Relaxed structures: Cmcm InBr(110) on I-42d CuGaSe2(110)

3 cells of InBr(110) on 2 of CuGaSe2(110), with [1-12] along [1-10]; the film is strained by +0.0% and −1.5% in the plane and +1.0% along its normal. The learned potential PET-MAD placed the film on the substrate, for up to three pairs of terminations. DFT then relaxed up to 6 Å on each side of the interface, with the rest of the substrate held and the rest of the film rigid, and the same atoms of each slab alone.

The interface (36 Br, 24 Cu, 24 Ga, 36 In and 48 Se atoms), relaxed in r2SCAN+rVV10:
168
Lattice="4.6083 6.4309 0 -8.9742 6.4309 0 0 0 64" pbc="T T F"
Se -3.401 2.473 7.626
Se -5.584 8.904 7.626
Se -7.938 5.701 7.968
Se -1.146 5.7 7.968
Ga -5.898 6.819 8.546
Ga 0.893 6.819 8.546
Cu -1.494 3.41 8.572
Cu -3.676 9.841 8.572
Cu -6.474 9.459 9.768
Cu 0.317 9.459 9.768
Se 0.098 2.423 9.98
Se -4.485 5.522 9.976
Se 2.306 5.522 9.976
Ga -2.25 6.434 9.965
Ga 4.541 6.435 9.965
Se -2.085 8.853 9.98
Ga -1.067 3.226 11.936
Cu -5.586 6.423 11.921
Cu 1.205 6.423 11.921
Se -5.537 8.832 11.912
Se 1.254 8.832 11.912
Ga -3.25 9.657 11.936
Se -7.863 5.647 11.956
Se -1.071 5.647 11.956
Cu 0 0 13.915
Se 0.021 2.399 13.93
Ga -4.487 3.215 13.915
Ga 2.304 3.215 13.915
Se -4.448 5.639 13.899
Se 2.343 5.639 13.899
Cu -2.183 6.431 13.915
Se -2.161 8.83 13.93
Se -3.356 2.424 15.908
Cu -1.091 3.215 15.893
Se -1.07 5.615 15.877
Ga -5.579 6.431 15.893
Ga 1.213 6.431 15.893
Se -5.539 8.855 15.908
Cu -3.274 9.646 15.893
Se -3.253 12.045 15.877
Ga 0 0 17.87
Se 0.039 2.424 17.855
Cu -4.487 3.215 17.87
Cu 2.304 3.215 17.87
Se -4.466 5.615 17.886
Se 2.326 5.615 17.886
Ga -2.183 6.431 17.87
Se -2.144 8.855 17.855
Ga -1.091 3.215 19.848
Cu -5.579 6.431 19.848
Cu 1.213 6.431 19.848
Se -5.557 8.83 19.833
Se 1.234 8.83 19.833
Ga -3.274 9.646 19.848
Se -7.843 5.639 19.864
Se -1.052 5.639 19.864
Cu 0 0 21.826
Se 0.021 2.399 21.841
Ga -4.487 3.215 21.826
Ga 2.304 3.215 21.826
Se -4.448 5.639 21.811
Se 2.343 5.639 21.811
Cu -2.183 6.431 21.826
Se -2.161 8.83 21.841
Se -3.356 2.424 23.819
Cu -1.091 3.215 23.804
Se -1.07 5.615 23.789
Ga -5.579 6.431 23.804
Ga 1.213 6.431 23.804
Se -5.539 8.855 23.819
Cu -3.274 9.646 23.804
Se -3.253 12.045 23.789
Se 0.041 2.415 25.747
Cu -4.5 3.225 25.772
Se -4.463 5.621 25.813
Se 2.342 5.602 25.8
Ga -8.955 6.422 25.795
Ga -2.189 6.468 25.764
Se -2.158 8.885 25.761
Cu -6.664 9.627 25.816
Ga -1.195 3.203 27.685
Se -1.042 5.631 27.716
Se 1.181 8.741 27.699
Se -5.507 8.751 27.735
Se -7.825 5.642 27.802
Ga -3.227 9.631 27.818
Cu -5.524 6.329 27.862
Cu 1.311 6.289 27.885
Ga 2.026 3.62 29.088
Cu -0.07 0.218 29.584
Ga -4.554 3.272 29.63
Cu -2.292 6.436 29.605
Se -0.044 2.611 29.707
Se -2.195 8.832 29.811
Se -4.513 5.631 29.928
Se 2.35 5.736 29.962
In -0.331 5.742 31.331
Br 1.153 8.714 31.55
In -7.926 6.218 31.907
In -3.476 5.309 32.698
Br 1.057 3.802 32.928
Br -3.347 10.047 33.019
Br -5.879 7.062 33.809
Br 3.547 6.972 33.967
Br -0.98 7.092 34.182
In -1.066 3.289 35.009
In -5.615 9.907 35.005
In -1.117 9.855 35.093
In 1.165 5.826 36.005
In -3.281 5.734 36.138
In -7.937 5.769 36.093
Br 0.981 2.152 37.013
Br -3.241 8.609 37.026
Br 1.204 8.566 37.153
Br -5.622 5.548 38.357
Br -1.095 5.548 38.357
Br 3.433 5.548 38.357
In -1.138 1.904 39.405
In -5.584 8.335 39.405
In -1.057 8.335 39.405
In -3.403 4.244 40.294
In 1.125 4.244 40.294
In -3.322 10.675 40.294
Br -7.891 7.032 41.336
Br -3.364 7.032 41.336
Br 1.164 7.032 41.336
Br -1.114 4.011 42.621
Br -5.561 10.442 42.621
Br -1.033 10.442 42.621
In -5.604 6.799 43.669
In -1.076 6.799 43.669
In 3.451 6.799 43.669
In -3.422 2.708 44.558
In 1.105 2.708 44.558
In -3.341 9.139 44.558
Br -3.383 5.495 45.599
Br 1.144 5.495 45.599
Br -3.302 11.926 45.599
Br -1.134 2.475 46.884
Br -5.58 8.906 46.884
Br -1.053 8.906 46.884
In -5.623 5.262 47.932
In -1.095 5.262 47.932
In 3.432 5.262 47.932
In -7.888 7.603 48.822
In -3.361 7.603 48.822
In 1.167 7.603 48.822
Br -3.402 3.959 49.863
Br 1.125 3.959 49.863
Br -3.322 10.39 49.863
Br -1.153 0.939 51.148
Br -5.6 7.37 51.148
Br -1.072 7.37 51.148
In -1.127 3.735 52.068
In -5.573 10.166 52.068
In -1.046 10.166 52.068
In -7.9 5.955 53.331
In -3.372 5.955 53.331
In 1.155 5.955 53.331
Br -3.408 2.452 54.277
Br 1.12 2.452 54.277
Br -3.327 8.883 54.277
Br -5.618 5.785 55.463
Br -1.091 5.785 55.463
Br 3.437 5.785 55.463
In -1.143 2.173 56.35
In -5.59 8.604 56.35
In -1.063 8.604 56.35

The strained slab of Cmcm InBr(110) alone (36 Br and 36 In atoms), relaxed in r2SCAN+rVV10:
72
Lattice="4.6083 6.4309 0 -8.9742 6.4309 0 0 0 38.4" pbc="T T F"
In -7.88 7.326 7.025
In -3.353 7.326 7.025
In 1.175 7.326 7.025
Br -3.403 3.728 7.873
Br 1.124 3.728 7.873
Br -3.322 10.158 7.873
Br -5.62 7.085 9.058
Br -1.093 7.085 9.058
Br 3.435 7.085 9.058
In -1.122 3.577 9.994
In -5.569 10.008 9.994
In -1.041 10.008 9.994
In -7.898 5.779 11.243
In -3.37 5.779 11.243
In 1.157 5.779 11.243
Br 1.109 2.139 12.169
Br -3.337 8.57 12.169
Br 1.19 8.57 12.169
Br -5.628 5.53 13.443
Br -1.1 5.53 13.443
Br 3.427 5.53 13.443
In -1.143 1.886 14.491
In -5.59 8.317 14.491
In -1.062 8.317 14.491
In -3.408 4.226 15.38
In 1.119 4.226 15.38
In -3.327 10.657 15.38
Br -7.896 7.014 16.422
Br -3.369 7.014 16.422
Br 1.158 7.014 16.422
Br -1.119 3.993 17.707
Br -5.566 10.424 17.707
Br -1.039 10.424 17.707
In -5.609 6.781 18.755
In -1.081 6.781 18.755
In 3.446 6.781 18.755
In -3.427 2.69 19.644
In 1.1 2.69 19.644
In -3.346 9.121 19.644
Br -3.388 5.478 20.685
Br 1.139 5.478 20.685
Br -3.307 11.908 20.685
Br -1.139 2.457 21.97
Br -5.585 8.888 21.97
Br -1.058 8.888 21.97
In -5.628 5.244 23.018
In -1.101 5.244 23.018
In 3.427 5.244 23.018
In -7.893 7.585 23.908
In -3.366 7.585 23.908
In 1.162 7.585 23.908
Br -3.408 3.941 24.949
Br 1.12 3.941 24.949
Br -3.327 10.372 24.949
Br -1.158 0.921 26.234
Br -5.605 7.352 26.234
Br -1.077 7.352 26.234
In -1.132 3.717 27.154
In -5.578 10.148 27.154
In -1.051 10.148 27.154
In -7.905 5.937 28.417
In -3.378 5.937 28.417
In 1.15 5.937 28.417
Br 1.115 2.434 29.363
Br -3.332 8.865 29.363
Br 1.196 8.865 29.363
Br -5.623 5.768 30.549
Br -1.096 5.768 30.549
Br 3.431 5.768 30.549
In -1.148 2.155 31.436
In -5.595 8.586 31.436
In -1.068 8.586 31.436

The interface (36 Br, 24 Cu, 24 Ga, 36 In and 48 Se atoms), relaxed in r2SCAN+rVV10:
168
Lattice="4.6083 6.4309 0 -8.9742 6.4309 0 0 0 64" pbc="T T F"
Se -3.401 2.473 7.563
Se -5.584 8.904 7.563
Se -7.938 5.701 7.905
Se -1.146 5.7 7.905
Cu -1.494 3.41 8.508
Ga -5.898 6.819 8.483
Ga 0.893 6.819 8.483
Cu -3.676 9.841 8.508
Cu -6.474 9.459 9.705
Cu 0.317 9.459 9.705
Se 0.098 2.423 9.917
Se -4.485 5.522 9.913
Se 2.306 5.522 9.913
Ga -2.25 6.434 9.902
Ga 4.541 6.435 9.902
Se -2.085 8.853 9.917
Se -5.537 8.832 11.848
Se 1.254 8.832 11.848
Ga -1.067 3.226 11.873
Se -7.863 5.647 11.893
Se -1.071 5.647 11.893
Cu -5.586 6.423 11.858
Cu 1.205 6.423 11.858
Ga -3.25 9.657 11.873
Se -4.448 5.639 13.836
Se 2.343 5.639 13.836
Cu 0 0 13.851
Se 0.021 2.399 13.867
Ga -4.487 3.215 13.851
Ga 2.304 3.215 13.851
Cu -2.183 6.431 13.851
Se -2.161 8.83 13.867
Se -3.356 2.424 15.845
Cu -1.091 3.215 15.829
Se -1.07 5.615 15.814
Ga -5.579 6.431 15.829
Ga 1.213 6.431 15.829
Se -5.539 8.855 15.845
Cu -3.274 9.646 15.829
Se -3.253 12.045 15.814
Ga 0 0 17.807
Se 0.039 2.424 17.792
Cu -4.487 3.215 17.807
Cu 2.304 3.215 17.807
Se -4.466 5.615 17.823
Se 2.326 5.615 17.823
Ga -2.183 6.431 17.807
Se -2.144 8.855 17.792
Ga -1.091 3.215 19.785
Se -7.843 5.639 19.8
Se -1.052 5.639 19.8
Cu -5.579 6.431 19.785
Cu 1.213 6.431 19.785
Se -5.557 8.83 19.77
Se 1.234 8.83 19.77
Ga -3.274 9.646 19.785
Se -4.448 5.639 21.748
Se 2.343 5.639 21.748
Cu 0 0 21.763
Se 0.021 2.399 21.778
Ga -4.487 3.215 21.763
Ga 2.304 3.215 21.763
Cu -2.183 6.431 21.763
Se -2.161 8.83 21.778
Cu -1.091 3.215 23.741
Se -1.07 5.615 23.726
Ga -5.579 6.431 23.741
Ga 1.213 6.431 23.741
Cu -3.274 9.646 23.741
Se -3.253 12.045 23.726
Se -3.356 2.424 23.756
Se -5.539 8.855 23.756
Se 0.038 2.412 25.673
Cu 2.289 3.227 25.702
Ga -2.199 6.452 25.699
Se -2.156 8.869 25.71
Cu 0.116 9.64 25.724
Ga -4.369 12.852 25.715
Se -4.469 5.605 25.754
Se 2.322 5.613 25.76
Ga -1.125 3.183 27.649
Se -5.579 8.748 27.618
Se -7.815 5.611 27.703
Se -1.011 5.622 27.666
Se 1.215 8.754 27.664
Ga -3.314 9.593 27.727
Cu -5.477 6.339 27.843
Cu 1.33 6.35 27.864
Cu -2.468 6.495 29.326
Cu 4.301 6.561 29.31
Ga 2.234 3.253 29.501
Ga 0.01 9.672 29.554
Se -0.068 2.482 29.681
Se -2.263 8.842 29.754
Se -4.548 5.568 29.901
Se 2.249 5.577 29.932
In -0.487 5.761 31.14
In -7.526 6.113 31.387
Br -5.602 8.635 31.417
Br 0.827 8.553 31.582
Br -0.079 1.823 32.991
In -4.335 5.752 33.395
In 2.015 3.766 33.936
In -2.118 3.458 34.01
In -2.476 10.16 34.086
Br -2.291 7.366 34.821
Br -6.44 7.4 35.095
Br 1.958 7.397 35.263
Br -4.849 4.01 36.164
Br -0.075 3.991 36.327
Br -4.422 10.48 36.273
In -0.153 1.226 37.363
In -4.6 7.657 37.363
In -0.073 7.657 37.363
In -6.863 5.316 38.252
In -2.335 5.316 38.252
In 2.192 5.316 38.252
Br -2.374 2.529 39.294
Br -6.821 8.96 39.294
Br -2.293 8.96 39.294
Br -4.624 5.549 40.578
Br -0.096 5.549 40.578
Br -4.543 11.98 40.578
In -0.134 2.762 41.627
In -4.581 9.193 41.627
In -0.053 9.193 41.627
In -6.843 6.853 42.516
In -2.316 6.853 42.516
In 2.212 6.853 42.516
Br -2.355 4.065 43.557
Br 2.173 4.065 43.557
Br -2.274 10.496 43.557
Br -0.158 0.655 44.842
Br -4.604 7.086 44.842
Br -0.077 7.086 44.842
In -4.642 4.298 45.89
In -0.115 4.298 45.89
In -4.562 10.729 45.89
In -2.377 1.958 46.779
In -6.824 8.389 46.779
In -2.296 8.389 46.779
Br -6.863 5.601 47.821
Br -2.335 5.602 47.821
Br 2.192 5.601 47.821
Br -0.138 2.191 49.106
Br -4.585 8.622 49.106
Br -0.058 8.622 49.106
In -4.623 5.835 50.154
In -0.096 5.835 50.154
In -4.542 12.265 50.154
In -2.358 3.494 51.043
In 2.17 3.494 51.043
In -2.277 9.925 51.043
Br -6.863 7.163 52.113
Br -2.336 7.163 52.113
Br 2.192 7.163 52.113
Br -4.65 3.866 53.396
Br -0.122 3.866 53.396
Br -4.569 10.297 53.396
In -0.165 1.113 54.677
In -4.612 7.543 54.677
In -0.084 7.543 54.677
In -6.899 5.004 55.194
In -2.371 5.004 55.194
In 2.156 5.004 55.194
Br -2.42 2.382 56.353
Br -6.866 8.813 56.353
Br -2.339 8.813 56.353

The strained slab of Cmcm InBr(110) alone (36 Br and 36 In atoms), relaxed in r2SCAN+rVV10:
72
Lattice="4.6083 6.4309 0 -8.9742 6.4309 0 0 0 38.4" pbc="T T F"
Br -0.092 2.237 7.116
Br -4.536 8.661 7.117
Br -0.007 8.679 7.108
In -4.588 6.043 8.292
In -0.058 6.065 8.266
In -4.507 12.482 8.282
In -2.33 3.55 8.725
In 2.185 3.544 8.716
In -2.266 9.972 8.709
Br -6.838 7.263 10.047
Br -2.298 7.267 10.045
Br 2.217 7.266 10.043
Br -4.608 3.931 11.264
Br -0.084 3.927 11.258
Br -4.529 10.359 11.26
In -0.134 1.183 12.359
In -4.581 7.614 12.359
In -0.054 7.614 12.359
In -6.843 5.273 13.249
In -2.316 5.273 13.249
In 2.212 5.273 13.249
Br -2.355 2.486 14.29
Br -6.802 8.917 14.29
Br -2.274 8.917 14.29
Br -4.605 5.506 15.575
Br -0.077 5.506 15.575
Br -4.524 11.937 15.575
In -0.115 2.719 16.623
In -4.562 9.15 16.623
In -0.034 9.15 16.623
In -6.824 6.81 17.512
In -2.297 6.81 17.512
In 2.231 6.81 17.512
Br -2.336 4.022 18.553
Br 2.192 4.022 18.553
Br -2.255 10.453 18.553
Br -0.139 0.612 19.838
Br -4.585 7.043 19.838
Br -0.058 7.043 19.838
In -4.623 4.255 20.887
In -0.096 4.255 20.887
In -4.542 10.686 20.887
In -2.358 1.915 21.776
In -6.805 8.346 21.776
In -2.277 8.346 21.776
Br -6.844 5.559 22.817
Br -2.316 5.559 22.817
Br 2.211 5.558 22.817
Br -0.119 2.148 24.102
Br -4.566 8.579 24.102
Br -0.039 8.579 24.102
In -4.604 5.792 25.15
In -0.077 5.792 25.15
In -4.523 12.223 25.15
In -2.339 3.451 26.039
In 2.189 3.451 26.039
In -2.258 9.882 26.039
Br -6.844 7.12 27.109
Br -2.317 7.12 27.109
Br 2.211 7.12 27.109
Br -4.63 3.823 28.392
Br -0.103 3.823 28.392
Br -4.55 10.254 28.392
In -0.146 1.069 29.673
In -4.593 7.5 29.673
In -0.065 7.5 29.673
In -6.88 4.961 30.191
In -2.352 4.961 30.191
In 2.175 4.961 30.191
Br -2.4 2.339 31.349
Br -6.847 8.77 31.349
Br -2.32 8.77 31.349
